Relaxed structures: Cmcm Y3Ge4(001) on Pm-3m BaNbO3(100)

4 cells of Y3Ge4(001) on 5 of BaNbO3(100), with [100] along [010]; the film is strained by +0.5% and −3.9% in the plane and +1.6% along its normal. The learned potential PET-MAD placed the film on the substrate, for up to three pairs of terminations. DFT then relaxed up to 6 Å on each side of the interface, with the rest of the substrate held and the rest of the film rigid, and the same atoms of each slab alone.

The interface (15 Ba, 32 Ge, 15 Nb, 45 O and 24 Y atoms), relaxed in r2SCAN+rVV10:
131
Lattice="4.0871 0 0 0 20.4354 0 0 0 40.32" pbc="T T F"
O 2.041 2.039 7.438
O 2.041 6.126 7.438
O 2.041 10.213 7.438
O 2.041 14.3 7.438
O 2.041 18.387 7.438
Ba 0.006 -0.001 7.523
Ba 0.006 4.086 7.523
Ba 0.006 8.173 7.523
Ba 0.006 12.26 7.523
Ba 0.006 16.347 7.523
O 0 2.042 9.451
Nb 2.043 2.041 9.452
O 2.045 4.084 9.451
O 0 6.129 9.451
Nb 2.043 6.128 9.452
O 2.045 8.171 9.451
O 0 10.216 9.451
Nb 2.043 10.215 9.452
O 2.045 12.258 9.451
O 0 14.303 9.451
Nb 2.043 14.302 9.452
O 2.045 16.346 9.451
O 0 18.39 9.451
Nb 2.043 18.39 9.452
O 2.045 20.433 9.451
O 2.043 2.043 11.503
Ba 4.085 4.083 11.537
O 2.043 6.13 11.503
Ba 4.085 8.17 11.537
O 2.043 10.217 11.503
Ba 4.085 12.257 11.537
O 2.043 14.304 11.503
Ba 4.085 16.344 11.537
O 2.043 18.391 11.503
Ba 4.085 20.431 11.537
O 4.066 10.204 13.549
O 2.028 12.245 13.529
Nb 2.034 14.293 13.548
O 4.078 14.3 13.525
O 2.043 16.35 13.543
O 0.009 18.396 13.533
Nb 2.051 18.402 13.549
O 2.064 0.015 13.552
O 0.026 2.057 13.555
Nb 2.071 2.067 13.576
O 2.051 4.095 13.556
Nb 2.029 6.128 13.589
O 4.072 6.13 13.566
O 2.024 8.17 13.56
Nb 2.022 10.198 13.57
Ba 0.046 0.034 15.543
Ba 4.058 12.217 15.534
Ba 0 16.36 15.489
O 2.123 2.099 15.626
O 1.999 6.11 15.611
O 1.998 10.232 15.59
O 2.022 14.261 15.56
O 2.065 18.416 15.572
Ba 0.02 4.105 15.661
Ba 4.027 8.186 15.678
O 2.041 16.343 17.512
O 0.145 1.926 17.616
O 1.964 8.219 17.602
O 0.034 18.427 17.638
O 2.136 0.04 17.664
Nb 2.19 2.109 17.732
O 3.987 6.03 17.69
O 4.016 10.39 17.671
O 1.976 12.236 17.709
Nb 1.997 14.301 17.651
O 4.042 14.273 17.655
Nb 2.083 18.412 17.677
O 2.103 4.1 17.85
Nb 1.914 6.216 17.76
Nb 1.979 10.157 17.805
Y 4.046 16.381 19.072
Y 3.992 12.197 19.195
Y 0.204 20.399 19.226
Y 3.656 4.838 19.796
Ge 1.661 6.94 20.307
Ge 1.954 14.366 20.268
Ge 2.006 18.276 20.294
Ge 2.74 2.046 20.386
Ge 1.912 10.293 20.494
Ge 3.973 14.944 21.722
Y 3.678 8.254 22.016
Ge 2.857 0.2 22.08
Ge 1.599 5.442 22.257
Y 3.887 17.921 22.393
Y 1.084 2.64 22.461
Y 1.7 12.548 22.456
Ge 1.529 7.122 24.173
Ge 3.373 1.885 24.422
Ge 3.67 11.875 24.362
Ge 1.71 17.117 24.374
Y 3.545 4.956 24.595
Y 3.665 14.998 24.675
Y 1.471 20.165 24.699
Y 1.586 9.947 24.803
Ge 1.54 3.047 25.984
Ge 3.583 8.156 25.984
Ge 1.54 13.265 25.984
Ge 3.583 18.374 25.984
Y 3.582 1.326 27.354
Y 1.538 6.435 27.354
Y 3.582 11.544 27.354
Y 1.538 16.653 27.354
Ge 3.582 4.278 27.576
Ge 1.539 9.387 27.576
Ge 3.582 14.495 27.576
Ge 1.539 19.604 27.576
Ge 1.538 0.772 29.627
Y 1.539 3.564 29.554
Ge 3.581 5.881 29.627
Y 3.583 8.673 29.554
Ge 1.538 10.99 29.627
Y 1.539 13.781 29.554
Ge 3.581 16.099 29.627
Y 3.583 18.89 29.554
Ge 3.581 4.269 31.584
Ge 1.538 9.378 31.584
Ge 3.581 14.487 31.584
Ge 1.538 19.596 31.584
Y 3.578 1.362 31.841
Y 1.535 6.471 31.841
Y 3.578 11.579 31.841
Y 1.535 16.688 31.841
Ge 1.534 3.602 32.927
Ge 3.577 8.711 32.927
Ge 1.534 13.819 32.927
Ge 3.577 18.928 32.927

The strained slab of Cmcm Y3Ge4(001) alone (32 Ge and 24 Y atoms), relaxed in r2SCAN+rVV10:
56
Lattice="4.0871 0 0 0 20.4354 0 0 0 25.92" pbc="T T F"
Ge 3.467 1.869 6.689
Y 3.468 4.894 6.674
Ge 1.423 6.979 6.689
Y 1.424 10.003 6.674
Ge 3.466 12.087 6.689
Y 3.468 15.112 6.674
Ge 1.423 17.196 6.689
Y 1.425 20.221 6.674
Ge 3.468 0.33 8.702
Ge 1.424 5.439 8.702
Ge 3.468 10.547 8.702
Ge 1.424 15.656 8.702
Y 1.424 2.615 8.776
Y 3.467 7.724 8.775
Y 1.423 12.833 8.775
Y 3.467 17.942 8.776
Ge 3.467 1.942 10.788
Ge 1.424 7.051 10.788
Ge 3.467 12.16 10.788
Ge 1.424 17.269 10.788
Y 3.467 4.906 10.987
Y 1.424 10.015 10.986
Y 3.467 15.124 10.987
Y 1.424 20.233 10.987
Ge 1.424 3.118 12.338
Ge 3.467 8.227 12.338
Ge 1.424 13.336 12.338
Ge 3.467 18.444 12.338
Y 3.466 1.397 13.707
Y 1.423 6.506 13.707
Y 3.466 11.615 13.707
Y 1.423 16.723 13.707
Ge 3.467 4.348 13.929
Ge 1.423 9.457 13.929
Ge 3.467 14.566 13.929
Ge 1.423 19.675 13.929
Y 1.423 3.635 15.907
Y 3.467 8.743 15.907
Y 1.423 13.852 15.907
Y 3.467 18.961 15.907
Ge 1.422 0.843 15.98
Ge 3.466 5.952 15.98
Ge 1.422 11.06 15.98
Ge 3.466 16.169 15.98
Ge 3.465 4.34 17.937
Ge 1.422 9.449 17.937
Ge 3.465 14.558 17.937
Ge 1.422 19.666 17.937
Y 3.462 1.432 18.195
Y 1.419 6.541 18.195
Y 3.462 11.65 18.195
Y 1.419 16.759 18.195
Ge 1.418 3.672 19.28
Ge 3.462 8.781 19.28
Ge 1.418 13.89 19.28
Ge 3.462 18.999 19.28

The interface (15 Ba, 32 Ge, 15 Nb, 45 O and 24 Y atoms), relaxed in r2SCAN+rVV10:
131
Lattice="4.0871 0 0 0 20.4354 0 0 0 38.4" pbc="T T F"
O 2.041 2.039 6.732
O 2.041 6.126 6.732
O 2.041 10.213 6.732
O 2.041 14.3 6.732
O 2.041 18.387 6.732
Ba 0.006 -0.001 6.816
Ba 0.006 4.086 6.816
Ba 0.006 8.173 6.816
Ba 0.006 12.26 6.816
Ba 0.006 16.347 6.816
O 0 2.042 8.745
Nb 2.043 2.041 8.745
O 2.045 4.084 8.745
O 0 6.129 8.745
Nb 2.043 6.128 8.745
O 2.045 8.171 8.745
O 0 10.216 8.745
Nb 2.043 10.215 8.745
O 2.045 12.258 8.745
O 0 14.303 8.745
Nb 2.043 14.302 8.745
O 2.045 16.346 8.745
O 0 18.39 8.745
Nb 2.043 18.39 8.745
O 2.045 20.433 8.745
O 2.043 2.043 10.796
Ba 4.085 4.083 10.83
O 2.043 6.13 10.796
Ba 4.085 8.17 10.83
O 2.043 10.217 10.796
Ba 4.085 12.257 10.83
O 2.043 14.304 10.796
Ba 4.085 16.344 10.83
O 2.043 18.391 10.796
Ba 4.085 20.431 10.83
O 0.015 2.034 12.801
Nb 2.061 2.032 12.831
O 2.069 4.087 12.808
O 0.03 6.138 12.831
O 0.018 10.217 12.848
O 2.027 12.266 12.848
O 2.002 16.336 12.833
O 4.046 18.38 12.836
O 2.026 20.422 12.831
Nb 2.073 6.133 12.854
O 2.07 8.178 12.863
Nb 2.061 10.233 12.875
Nb 1.999 14.302 12.875
O 4.046 14.3 12.851
Nb 2.002 18.37 12.87
O 2.093 2.065 14.813
Ba 0.059 4.09 14.795
Ba 4.043 20.414 14.85
O 2.111 6.08 14.889
Ba 0.06 8.177 14.86
O 2.105 10.269 14.903
O 1.946 14.302 14.909
O 1.941 18.339 14.878
Ba 4.079 12.265 14.975
Ba 3.974 16.343 14.96
O 1.982 20.416 16.688
O 0.109 2.18 16.794
O 3.942 14.236 16.826
Nb 2.147 1.923 16.887
O 2.171 8.142 16.9
O 1.979 16.392 16.896
O 2.177 3.971 16.985
O 0.143 6.033 16.976
O 0.113 10.139 16.964
Nb 1.99 14.413 17.003
Nb 1.695 18.473 16.97
Nb 2.193 6.062 17.051
Nb 2.15 10.193 17.062
O 1.914 12.305 17.14
O 3.846 18.326 17.065
Y 0.168 3.971 18.396
Y 0.234 8.043 18.492
Y 0.595 12.205 19.104
Ge 2.737 1.212 19.394
Ge 1.009 15.211 19.42
Y 3.228 17.5 19.392
Ge 2.391 10.008 19.616
Ge 2.251 5.962 19.654
Ge 0.888 19.961 19.935
Ge 2.909 14.059 20.669
Ge 2.716 3.305 20.934
Ge 0.672 8.643 21.3
Y 0.549 5.559 21.918
Y 2.816 0.328 22.148
Y 2.739 10.683 22.322
Y 0.797 15.762 22.286
Ge 2.793 17.876 22.438
Ge 0.708 2.571 22.459
Ge 0.714 12.77 22.456
Ge 2.704 7.663 22.572
Ge 0.722 1.007 24.458
Y 2.762 3.32 24.461
Ge 2.765 6.116 24.458
Y 0.719 8.428 24.461
Ge 0.722 11.225 24.458
Y 2.762 13.537 24.461
Ge 2.765 16.334 24.458
Y 0.719 18.646 24.461
Ge 0.719 2.613 26.479
Ge 2.762 7.722 26.479
Ge 0.719 12.831 26.479
Ge 2.762 17.94 26.479
Y 2.766 0.459 26.7
Y 0.722 5.568 26.7
Y 2.766 10.677 26.7
Y 0.722 15.786 26.7
Ge 2.767 3.832 28.088
Ge 0.723 8.941 28.088
Ge 2.767 14.049 28.088
Ge 0.723 19.158 28.088
Y 0.722 2.086 29.442
Y 2.765 7.195 29.442
Y 0.722 12.304 29.442
Y 2.765 17.413 29.442
Ge 0.721 5.034 29.671
Ge 2.765 10.142 29.671
Ge 0.721 15.251 29.671
Ge 2.765 20.36 29.671
Ge 2.762 1.41 31.714
Y 2.767 4.368 31.705
Ge 0.719 6.519 31.714
Y 0.723 9.477 31.705
Ge 2.762 11.628 31.714
Y 2.767 14.586 31.705
Ge 0.719 16.737 31.714
Y 0.723 19.695 31.705

The strained slab of Cmcm Y3Ge4(001) alone (32 Ge and 24 Y atoms), relaxed in r2SCAN+rVV10:
56
Lattice="4.0871 0 0 0 20.4354 0 0 0 25.92" pbc="T T F"
Ge 2.733 0.06 6.605
Ge 0.689 5.168 6.605
Ge 2.733 10.275 6.612
Ge 0.689 15.388 6.601
Y 0.69 2.161 7.169
Y 2.733 7.269 7.168
Y 0.689 12.377 7.172
Y 2.733 17.488 7.168
Ge 2.733 4.227 7.887
Ge 0.689 9.332 7.895
Ge 2.733 14.447 7.88
Ge 0.689 19.554 7.887
Y 2.733 0.392 9.807
Y 0.689 5.501 9.806
Y 2.733 10.609 9.81
Y 0.69 15.718 9.806
Ge 0.688 2.529 10.103
Ge 2.731 7.637 10.103
Ge 0.688 12.747 10.103
Ge 2.731 17.855 10.103
Ge 0.691 0.942 12.041
Y 2.732 3.254 12.043
Ge 2.734 6.05 12.041
Y 0.688 8.363 12.043
Ge 0.691 11.159 12.041
Y 2.732 13.472 12.043
Ge 2.734 16.268 12.041
Y 0.688 18.581 12.043
Ge 0.688 2.548 14.061
Ge 2.732 7.657 14.061
Ge 0.688 12.765 14.061
Ge 2.732 17.874 14.061
Y 2.735 0.394 14.283
Y 0.692 5.503 14.283
Y 2.735 10.612 14.283
Y 0.692 15.72 14.283
Ge 2.736 3.766 15.671
Ge 0.693 8.875 15.671
Ge 2.736 13.984 15.671
Ge 0.693 19.093 15.671
Y 0.691 2.021 17.024
Y 2.735 7.13 17.024
Y 0.691 12.238 17.024
Y 2.735 17.347 17.024
Ge 0.69 4.968 17.254
Ge 2.734 10.077 17.254
Ge 0.69 15.186 17.254
Ge 2.734 20.294 17.254
Ge 2.732 1.345 19.296
Y 2.736 4.303 19.287
Ge 0.688 6.454 19.296
Y 0.692 9.412 19.287
Ge 2.732 11.562 19.296
Y 2.736 14.521 19.287
Ge 0.688 16.671 19.296
Y 0.692 19.629 19.287

The strained slab of Cmcm Y3Ge4(001) alone (32 Ge and 24 Y atoms), relaxed in r2SCAN+rVV10:
56
Lattice="4.0871 0 0 0 20.4354 0 0 0 25.92" pbc="T T F"
Ge 2.013 3.881 6.724
Ge 4.056 8.99 6.724
Ge 2.013 14.099 6.724
Ge 4.056 19.207 6.724
Y 2.013 0.754 7.81
Ge 4.057 2.862 7.815
Y 4.057 5.863 7.81
Ge 2.013 7.971 7.815
Y 2.013 10.972 7.81
Ge 4.057 13.08 7.815
Y 4.057 16.081 7.81
Ge 2.013 18.189 7.815
Ge 4.058 1.381 9.972
Y 2.013 3.675 10.023
Ge 2.014 6.49 9.972
Y 4.057 8.784 10.023
Ge 4.058 11.599 9.972
Y 2.013 13.893 10.023
Ge 2.014 16.707 9.972
Y 4.057 19.002 10.023
Ge 4.055 2.944 11.991
Ge 2.012 8.053 11.991
Ge 4.055 13.162 11.991
Ge 2.012 18.271 11.991
Y 2.015 0.791 12.213
Y 4.059 5.899 12.213
Y 2.015 11.008 12.213
Y 4.059 16.117 12.213
Ge 2.015 4.171 13.579
Ge 4.059 9.28 13.579
Ge 2.015 14.389 13.579
Ge 4.059 19.497 13.579
Y 4.058 2.425 14.945
Y 2.014 7.534 14.945
Y 4.058 12.643 14.945
Y 2.014 17.752 14.945
Ge 2.014 0.275 15.145
Ge 4.057 5.383 15.145
Ge 2.014 10.492 15.145
Ge 4.057 15.601 15.145
Ge 2.015 1.871 17.217
Y 2.017 4.696 17.172
Ge 4.059 6.98 17.217
Y 4.061 9.805 17.172
Ge 2.015 12.089 17.217
Y 2.017 14.914 17.172
Ge 4.059 17.198 17.217
Y 4.061 20.022 17.172
Ge 2.017 0.31 19.245
Ge 4.061 5.419 19.245
Ge 2.017 10.528 19.245
Ge 4.061 15.637 19.245
Y 4.06 2.403 19.277
Y 2.016 7.512 19.277
Y 4.06 12.62 19.277
Y 2.016 17.729 19.277
